Relaxed structures from a DFT study of gaseous MoBr2(CO); name: dibromo(carbonyl)molybdenum

They can include metastable forms and fragments. An ion may have rearranged or come apart. Learned potentials proposed many of the starting structures.

The neutral form of MoBr2(CO) (2 Br, 1 C, 1 Mo and 1 O atoms, quintet), relaxed in ωB97X-D3(BJ):
5
pbc="F F F"
Mo -0.33 -0.559 0.406
Br -1.348 0.487 2.365
Br 0.106 -2.635 -0.805
C 0.545 0.94 -0.683
O 1.028 1.767 -1.284

The cation of MoBr2(CO) (2 Br, 1 C, 1 Mo and 1 O atoms, charge +1, quartet), relaxed in ωB97X-D3(BJ):
5
pbc="F F F"
Mo -0.942 -0.454 0.015
Br -1.06 0.372 2.187
Br 0.243 -2.414 -0.394
C 0.479 0.9 -0.73
O 1.28 1.596 -1.078

The anion of MoBr2(CO) (2 Br, 1 C, 1 Mo and 1 O atoms, charge -1, quartet), relaxed in ωB97X-D3(BJ):
5
pbc="F F F"
Mo -0.368 -0.483 0.314
Br -1.485 0.564 2.309
Br -0.091 -2.634 -0.958
C 0.657 0.863 -0.563
O 1.287 1.691 -1.102
